Relaxed structures: P42/nmc ZrO2(101) on P63/m Sr3GaN3(0001)

2 cells of ZrO2(101) on 1 of Sr3GaN3(0001), with [010] along [11-20]; the film is strained by +5.0% and +3.4% in the plane and −3.7% along its normal. The learned potential PET-MAD placed the film on the substrate, for up to three pairs of terminations. DFT then relaxed up to 6 Å on each side of the interface, with the rest of the substrate held and the rest of the film rigid, and the same atoms of each slab alone.

The interface (9 Ga, 27 N, 56 O, 27 Sr and 28 Zr atoms), relaxed in r2SCAN+rVV10:
147
Lattice="7.5487 0 0 -3.7743 6.5373 0 0 0 56" pbc="T T F"
Ga 3.77 2.177 6.821
N 2.725 0.563 6.985
N 5.687 2.08 6.988
Sr 0.81 2.263 6.971
N 2.894 3.886 6.988
Sr -2.224 4.703 6.973
Sr 1.408 6.108 6.969
Sr 2.437 0.483 9.621
Sr 5.912 1.869 9.621
N 0.778 2.618 9.596
Sr 2.974 4.186 9.621
Ga -0.002 4.359 9.585
N -1.901 4.553 9.595
N 1.117 5.906 9.597
N 2.675 0.616 12.313
N 5.677 2.008 12.313
Ga 3.774 2.179 12.313
Sr 0.797 2.339 12.313
N 2.971 3.913 12.313
Sr -2.147 4.678 12.313
Sr 1.35 6.058 12.313
Sr 2.424 0.479 15.013
Sr 5.922 1.86 15.013
N 0.804 2.625 15.013
Sr 2.977 4.199 15.013
Ga 0 4.358 15.013
N -1.903 4.529 15.013
N 1.099 5.921 15.013
N 2.675 0.616 17.714
N 5.677 2.008 17.714
Ga 3.774 2.179 17.714
Sr 0.797 2.339 17.714
N 2.971 3.913 17.714
Sr -2.147 4.678 17.714
Sr 1.35 6.058 17.714
Sr 2.424 0.479 20.414
Sr 5.922 1.86 20.414
N 0.804 2.625 20.414
Sr 2.977 4.199 20.414
Ga 0 4.358 20.414
N -1.903 4.529 20.414
N 1.099 5.921 20.414
N 2.675 0.616 23.115
N 5.677 2.008 23.115
Ga 3.774 2.179 23.115
Sr 0.797 2.339 23.115
N 2.971 3.913 23.115
Sr -2.147 4.678 23.115
Sr 1.35 6.058 23.115
Ga 0.016 4.364 25.749
Sr 2.438 0.51 25.813
Sr 5.883 1.875 25.8
N 0.773 2.616 25.772
Sr 3.009 4.187 25.834
N -1.874 4.547 25.762
N 1.096 5.933 25.775
Sr -1.995 4.848 28.433
Sr 1.522 5.83 28.438
Sr 0.575 2.319 28.456
N 3.208 3.967 28.452
N 2.5 0.761 28.813
Ga 3.774 2.213 28.787
N 5.641 1.761 28.877
O 0.071 4.334 29.493
O 2.472 5.901 30.661
O -2.172 5.412 30.826
Zr 2.134 0.854 30.947
O 0.251 1.624 30.864
O 3.728 2.305 30.874
Zr 5.741 1.329 30.994
Zr 3.586 4.365 31.162
Zr -0.08 4.414 31.444
O 0.174 6.479 31.718
O -1.627 3.187 32.071
O 1.728 3.588 32.082
O 3.858 4.786 33.108
O 1.936 0.846 33.313
O 5.795 0.901 33.398
O -0.148 4.727 33.594
Zr 3.923 0.184 33.932
Zr 0.116 0.073 34.075
Zr -1.816 3.409 34.135
Zr 1.891 3.41 34.12
O 3.786 2.495 34.525
O 0.071 2.431 34.603
O 2 5.273 34.932
O -2.145 5.232 35.015
O 0.013 0.277 36.042
O 3.787 0.277 36.042
O 1.908 3 36.371
O 5.682 3 36.371
Zr 0.018 2.159 36.843
Zr 3.792 2.159 36.843
Zr -1.869 5.481 36.985
Zr 1.906 5.481 36.985
O 0.016 4.634 37.457
O 3.791 4.634 37.457
O 1.908 0.822 37.785
O 5.682 0.822 37.785
O 0.013 2.391 38.89
O 3.787 2.391 38.89
O -1.867 5.114 39.219
O 1.908 5.114 39.219
Zr 0.018 4.273 39.691
Zr 3.792 4.273 39.691
Zr 1.906 1.058 39.833
Zr 5.68 1.058 39.833
O 0.016 0.21 40.305
O 3.791 0.21 40.305
O 1.908 2.936 40.633
O 5.682 2.936 40.633
O 0.013 4.505 41.738
O 3.787 4.505 41.738
O 1.908 0.691 42.067
O 5.682 0.691 42.067
Zr 0.018 6.387 42.539
Zr 3.792 6.387 42.539
Zr 1.906 3.172 42.681
Zr 5.68 3.172 42.681
O 0.016 2.325 43.153
O 3.791 2.325 43.153
O -1.867 5.05 43.481
O 1.908 5.05 43.481
O 0.19 0.085 44.576
O 3.964 0.085 44.576
O 1.842 2.789 44.898
O 5.616 2.789 44.898
Zr -0.086 1.96 45.375
Zr 3.688 1.96 45.375
Zr -2.072 5.253 45.532
Zr 1.702 5.253 45.532
O -0.145 4.388 45.994
O 3.63 4.388 45.994
O 2.128 0.561 46.361
O 5.902 0.561 46.361
O 0.317 2.2 47.353
O 4.091 2.2 47.353
O -2.035 4.808 47.701
O 1.74 4.808 47.701
Zr -0.236 4.017 48.163
Zr 3.538 4.017 48.163
Zr 1.88 0.828 48.364
Zr 5.654 0.828 48.364
O -0.041 6.412 48.839
O 3.733 6.412 48.839
O -1.464 2.64 49.17
O 2.311 2.64 49.17

The strained slab of P42/nmc ZrO2(101) alone (56 O and 28 Zr atoms), relaxed in r2SCAN+rVV10:
84
Lattice="7.5487 0 0 -3.7743 6.5373 0 0 0 32" pbc="T T F"
O 3.599 2.344 6.626
O -0.579 2.841 6.596
O 1.886 5.194 6.702
O -1.742 5.628 6.954
Zr 3.469 4.199 7.449
Zr 0.005 4.579 7.373
Zr 2.197 1.063 7.622
Zr 5.806 1.511 7.638
O 4.058 0.305 8.132
O 0.092 0.72 8.103
O 1.853 3.099 8.327
O 5.255 3.226 8.511
O -0.097 4.616 9.436
O 3.4 4.876 9.388
O 2.09 0.862 9.744
O 5.772 1.024 9.876
Zr 0.165 0.127 10.219
Zr 0.211 6.51 10.27
Zr 1.983 3.395 10.397
Zr -1.754 3.338 10.468
O 0.11 2.48 10.882
O 3.816 2.631 10.92
O -2.004 5.242 11.183
O 1.707 5.239 11.235
O 0.012 0.277 12.309
O 3.786 0.277 12.309
O 1.906 3 12.637
O 5.681 3 12.637
Zr 0.016 2.159 13.109
Zr 3.79 2.159 13.109
Zr -1.87 5.481 13.251
Zr 1.904 5.481 13.251
O 0.015 4.634 13.723
O 3.789 4.634 13.723
O 1.906 0.822 14.052
O 5.681 0.822 14.052
O 0.012 2.391 15.157
O 3.786 2.391 15.157
O -1.868 5.114 15.485
O 1.906 5.114 15.485
Zr 0.016 4.273 15.957
Zr 3.79 4.273 15.957
Zr 1.904 1.058 16.099
Zr 5.679 1.058 16.099
O 0.015 0.211 16.571
O 3.789 0.211 16.571
O 1.906 2.936 16.9
O 5.681 2.936 16.9
O 0.011 4.505 18.005
O 3.786 4.505 18.005
O 1.906 0.691 18.333
O 5.681 0.691 18.333
Zr 0.016 6.387 18.805
Zr 3.79 6.387 18.805
Zr 1.904 3.172 18.947
Zr 5.679 3.172 18.947
O 0.015 2.325 19.419
O 3.789 2.325 19.419
O -1.868 5.05 19.748
O 1.906 5.05 19.748
O 0.188 0.085 20.842
O 3.962 0.085 20.842
O 1.84 2.789 21.164
O 5.615 2.789 21.164
Zr -0.087 1.96 21.641
Zr 3.687 1.96 21.641
Zr -2.073 5.253 21.798
Zr 1.701 5.253 21.798
O -0.146 4.389 22.26
O 3.628 4.389 22.26
O 2.127 0.561 22.628
O 5.901 0.561 22.628
O 0.316 2.2 23.619
O 4.09 2.2 23.619
O -2.036 4.809 23.968
O 1.738 4.809 23.968
Zr -0.238 4.017 24.43
Zr 3.537 4.017 24.43
Zr 1.878 0.829 24.631
Zr 5.653 0.829 24.631
O -0.042 6.413 25.105
O 3.732 6.413 25.105
O -1.465 2.64 25.437
O 2.309 2.64 25.437
